Relaxed surfaces of In4Ga3Al (I4/mmm)

Miller indices refer to the conventional cell with roughly a = 6.5 Å, c = 8.4 Å. A slab's termination, or an adsorbate's site, needn't be the most stable one. Unless it was free, the lattice is the bulk crystal's, which may come from another functional.

A (101) slab (3 Al, 9 Ga and 12 In atoms), relaxed in r2SCAN+rVV10 with the first 8 atoms held:
24
Lattice="6.1919 0 0 2.9067 5.4673 0 0 0 27.0861" pbc="T T F"
Ga 0.379 0.227 12.268
In 3.474 0.227 12.268
In 1.832 2.961 12.268
Ga 4.928 2.961 12.268
Ga 2.021 1.214 14.818
In 5.117 1.214 14.818
In 3.474 3.948 14.818
Al 6.57 3.948 14.818
In 4.892 1.072 7.116
In 3.243 3.816 7.116
Ga 6.393 3.842 7.337
Ga 1.879 1.129 7.44
Al 3.311 1.989 9.79
In 6.358 1.968 9.78
In 4.722 4.69 9.78
Ga 7.848 4.716 9.769
Ga 3.612 2.17 17.343
In 6.763 2.205 17.299
In 5.122 4.936 17.299
Ga 8.133 4.887 17.296
Al 0.453 0.272 19.594
Ga 5.022 3.018 19.69
In 3.613 0.319 20.018
In 1.977 3.041 20.018

A (100) slab (4 Al, 12 Ga and 16 In atoms), relaxed in r2SCAN+rVV10 with the first 12 atoms held:
32
Lattice="6.3784 0 0 0 8.4848 0 0 0 27.0968" pbc="T T F"
In 1.595 2.121 11.954
In 4.784 2.121 11.954
In 1.595 6.364 11.954
In 4.784 6.364 11.954
Al 0 0 13.548
Ga 3.189 0 13.548
Ga 0 4.242 13.548
Ga 3.189 4.242 13.548
In 1.595 2.121 15.143
In 4.784 2.121 15.143
In 1.595 6.364 15.143
In 4.784 6.364 15.143
Ga 3.189 0 8.081
Al 0 0 8.269
In 1.605 2.601 8.46
In 4.774 2.601 8.46
In 1.605 5.884 8.46
In 4.774 5.884 8.46
Ga 0 4.242 10.553
Al 3.189 4.242 10.563
Ga 3.189 0 10.671
Ga 0 0 10.811
Ga 0 4.242 16.439
Al 3.189 4.242 16.394
Ga 0 0 16.527
Ga 3.189 0 16.599
In 1.592 1.707 18.582
In 4.786 1.707 18.582
In 1.592 6.778 18.582
In 4.786 6.778 18.582
Ga 0 4.242 19.034
Ga 3.189 4.242 19.022

A (310) slab (6 Al, 18 Ga and 24 In atoms), relaxed in r2SCAN+rVV10 with the first 16 atoms held:
48
Lattice="8.4848 0 0 -4.2424 10.0851 0 0 0 25.4336" pbc="T T F"
Ga 0 2.017 11.204
Al 4.242 2.017 11.204
In -2.121 7.06 11.204
In 2.121 7.06 11.204
In 2.121 0 12.213
In 6.364 0 12.213
Ga 0 5.043 12.213
Ga 4.242 5.043 12.213
In 2.121 3.026 13.221
In 6.364 3.026 13.221
Ga 0 8.068 13.221
Al 4.242 8.068 13.221
Ga 0 1.009 14.23
Ga 4.242 1.009 14.23
In -2.121 6.051 14.23
In 2.121 6.051 14.23
In -1.748 5.404 7.108
In 1.748 5.404 7.108
Ga 4.242 3.884 7.672
In -2.662 8.43 7.871
In 2.662 8.43 7.871
Ga 0 3.188 8.207
In 2.713 1.405 8.391
In 5.772 1.405 8.391
Ga 0 7.776 8.572
Al 0 0.643 8.823
Ga 4.242 6.163 9.202
Al 0 5.47 9.682
In 2.352 3.922 10.121
In 6.132 3.922 10.121
Ga 0 9.636 10.301
Ga 4.242 8.859 10.595
Al 0 4.06 14.824
Ga 4.242 4.107 14.912
In -2.077 9.225 15.165
In 2.077 9.225 15.165
Ga 4.242 7.327 15.933
Ga 0 7.073 15.969
In 1.661 2.235 16.654
In 6.824 2.235 16.654
Al 4.242 0.697 16.911
Ga 4.242 9.891 17.212
Ga 4.242 3.343 17.383
Ga 0 4.684 17.382
In 2.605 5.717 17.778
In 5.88 5.717 17.778
In -1.65 8.648 18.167
In 1.65 8.648 18.167

A (301) slab (6 Al, 18 Ga and 24 In atoms), relaxed in r2SCAN+rVV10 with the first 24 atoms held:
48
Lattice="6.3784 0 0 3.1892 13.1207 0 0 0 27.7454" pbc="T T F"
In 1.595 0.895 11.295
In 4.784 0.895 11.295
Ga 3.189 7.455 11.295
Ga 6.378 7.455 11.295
In 1.595 5.01 12.326
In 4.784 5.01 12.326
Al 3.189 11.57 12.326
Ga 6.378 11.57 12.326
Ga 3.189 2.565 13.357
Ga 6.378 2.565 13.357
In 4.784 9.125 13.357
In 7.973 9.125 13.357
In 1.595 0.12 14.388
In 4.784 0.12 14.388
Ga 3.189 6.68 14.388
Al 6.378 6.68 14.388
In 1.595 4.235 15.419
In 4.784 4.235 15.419
Ga 3.189 10.795 15.419
Ga 6.378 10.795 15.419
Al 3.189 1.79 16.451
Ga 6.378 1.79 16.451
In 4.784 8.35 16.451
In 7.973 8.35 16.451
Ga 6.592 4.021 7.971
In 1.64 1.359 8.07
In 4.812 0.178 8.183
In 7.828 6.761 8.721
Ga 4.474 2.844 8.957
In 4.641 5.968 9.058
In 4.793 9.142 9.309
Al 2.322 4.068 9.605
Ga 6.071 11.854 9.611
Ga 3.482 11.837 9.663
In 7.961 9.721 10.098
Ga 6.423 3.235 10.65
Ga 3.202 6.008 17.099
In 7.931 12.665 17.659
Al 3.409 10.48 18.082
Ga 6.03 10.506 18.113
Ga 5.444 5.297 18.174
In 1.57 0.056 18.363
In 1.431 3.3 18.632
Al 7.629 6.422 18.784
In 4.622 2.591 18.938
In 7.902 9.082 19.618
In 4.768 7.989 19.702
Ga 3.365 5.251 19.828
